Relaxed surfaces of Ca5B3O9F (Cm)

Miller indices refer to the conventional cell with roughly a = 8.1 Å, b = 16.1 Å, c = 3.5 Å, beta = 100.9°. A slab's termination, or an adsorbate's site, needn't be the most stable one. Unless it was free, the lattice is the bulk crystal's, which may come from another functional.

A (20-1) slab (12 B, 20 Ca, 4 F and 36 O atoms), relaxed in r2SCAN with the first 36 atoms held:
72
Lattice="9.3776 0 0 4.3411 8.3123 0 0 0 25.3778" pbc="T T F"
F 8.139 2.043 10.411
O 5.376 4.306 10.516
O 7.413 5.54 10.516
O 2.223 0.827 10.828
O 11.957 6.725 10.828
B 6.091 5.425 10.89
Ca 0 0 10.984
Ca 5.882 2.128 11.185
Ca 9.11 4.084 11.185
Ca 3.252 4.591 11.465
Ca 8.144 7.555 11.465
B 2.503 1.936 11.596
O 5.491 6.414 11.63
B 10.844 6.99 11.596
O 1.516 2.847 11.912
O 10.493 8.286 11.912
O 3.776 2.181 12.066
O 10.038 5.975 12.066
F 9.185 0.318 13.312
O 6.422 2.58 13.417
O 8.459 3.814 13.417
O 3.625 4.999 13.729
O 7.61 7.413 13.729
B 7.137 3.699 13.791
Ca 5.387 6.586 13.885
Ca 6.928 0.402 14.087
Ca 10.156 2.358 14.087
Ca 4.298 2.865 14.366
Ca 9.19 5.829 14.366
B 3.548 0.21 14.497
O 6.537 4.688 14.531
B 11.89 5.264 14.497
O 2.562 1.121 14.813
O 11.539 6.56 14.813
O 4.822 0.455 14.967
O 11.083 4.249 14.967
O 4.342 5.986 7.714
O 6.403 7.235 7.714
F 7.12 3.727 7.779
O 6.605 0.229 8.043
O 10.458 2.563 8.043
B 5.07 7.109 8.007
Ca 8.312 1.758 8.134
Ca 4.876 3.896 8.333
Ca 8.008 5.794 8.333
Ca 2.591 0.947 8.617
Ca 11.68 6.454 8.617
B 5.413 0.432 8.675
B 10.83 3.714 8.675
O 4.438 8.152 8.709
O 4.929 1.71 8.933
O 9.922 4.735 8.933
O 2.748 3.923 9.122
O 8.97 7.693 9.122
O 7.475 0.845 16.321
O 9.51 2.077 16.321
F 5.17 6.944 16.258
O 4.727 3.255 16.644
O 8.645 5.629 16.644
B 8.18 1.976 16.726
Ca 6.491 4.765 16.796
Ca 1.882 0.669 16.936
Ca 12.255 6.954 16.936
Ca 5.331 1.07 17.229
Ca 10.303 4.082 17.229
B 3.554 3.563 17.336
B 8.915 6.811 17.336
O 7.6 2.935 17.487
O 3.169 4.861 17.542
O 7.943 7.753 17.542
O 2.725 2.544 17.734
O 10.203 7.075 17.734

A (010) slab (6 B, 10 Ca, 2 F and 18 O atoms), relaxed in r2SCAN:
36
Lattice="3.5339 0 0 -1.518 7.9787 0 0 0 30.3614" pbc="T T F"
O -0.019 2.721 7.761
O 1.685 5.846 7.765
B 1.867 6.952 8.313
Ca 1.748 1.793 8.464
Ca -0.034 4.518 8.728
O 0.056 0.049 8.927
O 1.725 3.796 10.026
O 1.832 1.61 10.975
B 1.872 2.99 11.123
F 0.272 6.615 11.217
Ca 0.044 0.144 11.343
O 2.055 3.559 12.376
Ca 0.282 5.017 12.903
O 0.233 0.735 13.536
O 2.033 6.339 13.837
Ca 2.003 2.101 14.176
B -1.065 7.575 14.282
O 0.322 3.685 14.855
O -0.437 7.675 15.506
B -0.306 3.586 16.079
Ca 1.244 6.09 16.186
O 2.792 2.35 16.524
O -0.526 4.725 16.825
Ca 1.04 1.028 17.459
O 1.296 7.549 17.985
Ca -0.715 4.134 19.019
F 1.031 2.626 19.144
B 1.113 6.979 19.239
O 1.073 5.599 19.387
O 0.966 7.786 20.335
O -0.703 4.038 21.435
Ca 0.725 0.528 21.633
Ca 0.989 5.783 21.898
B 2.626 2.962 22.048
O 2.444 1.856 22.596
O -0.778 6.711 22.601

A (11-1) slab (12 B, 20 Ca, 4 F and 36 O atoms), relaxed in r2SCAN with the first 28 atoms held:
72
Lattice="8.2294 0 0 3.6819 8.2012 0 0 0 27.748" pbc="T T F"
Ca 5.417 6.772 11.534
O 5.122 2.29 11.645
O 2.206 0.847 12.031
O 9.291 5.407 12.223
Ca 7.698 3.688 12.279
O 8.094 1.222 12.394
B 1.184 1.552 12.627
B 8.61 6.542 12.612
O 9.291 7.736 12.721
O 7.267 6.482 12.89
Ca 2.814 4.439 13.423
Ca 4.016 1.081 13.474
O 1.44 2.616 13.466
F 4.249 6.344 13.537
Ca 11.043 8.13 14.211
O 6.754 3.775 14.409
O 4.412 3.285 14.586
B 5.732 2.889 14.664
Ca 6.283 6.056 14.885
O 5.987 1.574 14.995
O 3.072 0.131 15.382
Ca 8.564 2.973 15.63
O 10.156 4.691 15.574
O 0.731 0.506 15.744
B 2.05 0.836 15.978
B 9.476 5.826 15.963
O 10.156 7.02 16.072
O 8.132 5.766 16.241
O 5.482 4.305 7.495
Ca 5.284 2.053 7.829
B 4.162 4.434 7.921
O 3.477 5.607 7.931
Ca 4.582 7.436 8.323
O 3.565 3.294 8.447
O 1.09 1.353 8.788
O 7.082 2.15 9.045
Ca 7.05 4.688 9.094
O 8.679 6.346 9.122
O 4.508 0.483 9.265
B 8.448 2.275 9.26
B 7.794 7.361 9.262
O 6.442 7.023 9.428
Ca 10.412 5.154 9.866
O 8.876 3.367 10.005
Ca 2.873 1.963 10.139
F 3.457 7.152 10.293
Ca 6.428 0.618 10.851
O 5.902 4.491 11.042
B 4.875 3.604 11.327
O 3.573 4.04 11.303
Ca 3.686 3.745 16.737
Ca 4.836 0.261 16.775
O 2.287 1.937 16.782
F 5.13 5.628 16.923
O 7.575 2.908 17.69
Ca 3.848 7.489 17.729
O 5.234 2.445 17.826
B 6.543 2.057 18.006
Ca 7.115 5.162 18.295
O 6.769 0.801 18.539
O 7.44 7.413 18.598
Ca 1.16 2.412 18.91
O 2.906 3.845 18.996
O 1.723 0.302 19.249
B 10.45 5.033 19.258
O 2.876 6.223 19.276
B 3.058 0.108 19.423
O 9.095 4.972 19.473
Ca 9.282 7.403 19.876
Ca 4.595 2.835 19.965
F 6.212 4.212 20.124
O 3.855 0.775 20.353

A (001) slab (9 B, 15 Ca, 3 F and 27 O atoms), relaxed in r2SCAN with the first 18 atoms held:
54
Lattice="8.1218 0 0 4.0609 8.0203 0 0 0 24.761" pbc="T T F"
O 0.439 0 10.982
Ca 8.958 2.86 11.151
Ca 4.897 5.16 11.151
B 1.777 0 11.29
O 2.454 1.191 11.448
O 6.515 6.829 11.448
O 4.992 2.772 11.887
O 9.053 5.248 11.887
Ca 6.808 0 12.416
O 7.231 2.33 12.624
B 6.121 3.144 12.587
B 10.181 4.877 12.587
O 3.17 5.69 12.624
O 2.039 3.661 13.238
O 6.1 4.36 13.238
Ca 3.463 1.887 13.434
Ca 7.524 6.133 13.434
F 4.885 0 13.779
O 0.992 0 7.5
B 2.331 0 7.877
Ca 1.409 2.696 7.871
Ca 5.47 5.325 7.871
O 2.968 1.194 8.099
O 7.029 6.826 8.099
O 5.603 3.006 8.294
O 9.664 5.014 8.294
Ca 7.481 0 8.987
B 6.69 3.237 9.082
B 2.629 4.783 9.082
O 7.753 2.342 9.172
O 3.692 5.679 9.172
O 2.669 3.59 9.78
O 6.73 4.43 9.78
Ca 4.162 1.881 9.872
Ca 8.223 6.139 9.872
F 5.561 0 10.274
O 7.879 0 14.471
Ca 8.27 2.89 14.728
Ca 4.209 5.13 14.728
B 1.082 0 14.789
O 1.774 1.19 14.959
O 5.835 6.83 14.959
O 4.419 2.651 15.364
O 8.48 5.37 15.364
Ca 5.974 0 15.781
B 5.59 3.035 16.058
B 9.651 4.985 16.058
O 6.609 2.14 16.168
O 10.67 5.88 16.168
O 9.667 3.71 16.542
O 5.606 4.31 16.542
Ca 2.847 2.009 16.732
Ca 6.908 6.011 16.732
F 3.891 0 17.173
